Relaxed structures: ZrSe3 on WTeS

In the stack, the two sheets are strained by up to about 3% to share a cell.

The stack (S17Se48Te17W17Zr16), relaxed in r2SCAN+rVV10:
115
Lattice="11.8109 0 0 -5.0116 13.9577 0 0 0 27.0221" pbc="T T F"
Te 4.999 0.268 7.007
Te 8.177 1.088 7.004
Te -0.453 1.908 6.998
Te 2.726 2.73 6.995
Te 5.905 3.55 6.991
Te 9.084 4.373 6.991
Te 0.452 5.197 6.989
Te 3.633 6.019 6.988
Te 6.812 6.84 6.99
Te -1.819 7.664 6.991
Te 1.36 8.485 6.997
Te 4.537 9.306 7
Te 7.716 10.128 7.005
Te -0.916 10.948 7.008
Te 2.261 11.768 7.008
Te 5.44 12.586 7.01
Te -3.192 13.406 7.009
W 11.803 0.009 8.905
W 3.17 0.831 8.902
W 6.348 1.654 8.9
W 9.53 2.471 8.893
W 0.897 3.294 8.888
W 4.079 4.115 8.886
W 7.254 4.931 8.884
W -1.377 5.757 8.885
W 1.806 6.574 8.886
W 4.983 7.396 8.887
W 8.166 8.216 8.89
W -0.469 9.036 8.895
W 2.709 9.86 8.9
W 5.887 10.678 8.904
W -2.744 11.502 8.908
W 0.435 12.325 8.908
W 3.612 13.145 8.907
S 4.998 0.274 10.382
S 8.178 1.097 10.376
S -0.451 1.919 10.37
S 2.726 2.742 10.365
S 5.904 3.56 10.368
S 9.084 4.377 10.357
S 0.45 5.197 10.356
S 3.636 6.014 10.359
S 6.816 6.831 10.356
S -1.817 7.655 10.368
S 1.361 8.47 10.368
S 4.536 9.29 10.374
S 7.718 10.11 10.376
S -0.911 10.935 10.38
S 2.266 11.761 10.385
S 5.443 12.583 10.384
S -3.19 13.408 10.385
Se 8.787 0.008 13.789
Se 11.005 0.793 13.802
Se 2.25 1.757 13.792
Se 4.467 2.543 13.785
Se 7.546 3.51 13.766
Se 9.766 4.29 13.821
Se 1.005 5.249 13.808
Se 3.223 6.041 13.829
Se 6.265 7.001 13.81
Se 8.487 7.778 13.785
Se -0.248 8.745 13.772
Se 1.97 9.529 13.802
Se 5.03 10.496 13.783
Se 7.247 11.281 13.805
Se -1.506 12.241 13.78
Se 0.718 13.009 13.798
Zr 3.985 0.409 15.436
Zr 9.26 2.15 15.437
Zr 2.731 3.896 15.444
Zr 8.008 5.643 15.437
Zr 1.475 7.391 15.443
Zr 6.757 9.137 15.439
Zr 0.221 10.878 15.435
Zr 5.503 12.622 15.443
Se 6.622 1.281 16.366
Se 0.09 3.024 16.369
Se 5.37 4.769 16.368
Se -1.163 6.516 16.367
Se 4.117 8.262 16.369
Se -2.415 10.005 16.366
Se 2.863 11.749 16.368
Se -3.667 13.494 16.368
Se 9.884 0.409 17.44
Se 3.354 2.15 17.439
Se 8.63 3.896 17.436
Se 2.099 5.642 17.441
Se 7.381 7.387 17.437
Se 0.845 9.133 17.438
Se 6.125 10.874 17.44
Se -0.406 12.62 17.436
Zr 0.712 1.279 18.363
Zr 5.991 3.024 18.362
Zr -0.541 4.769 18.362
Zr 4.738 6.513 18.363
Zr -1.794 8.259 18.362
Zr 3.485 10.003 18.363
Zr -3.047 11.747 18.362
Zr 2.232 13.493 18.362
Se 5.499 0.884 20.001
Se 7.718 1.667 20.019
Se 10.778 2.629 20.001
Se 1.187 3.411 20.019
Se 4.247 4.373 20.001
Se 6.466 5.156 20.019
Se 9.525 6.118 20
Se -0.066 6.901 20.019
Se 2.994 7.863 20.001
Se 5.213 8.646 20.019
Se 8.273 9.608 20.001
Se -1.319 10.39 20.019
Se 1.741 11.352 20.001
Se 3.96 12.135 20.019
Se 7.02 13.097 20.001
Se -2.572 13.88 20.019
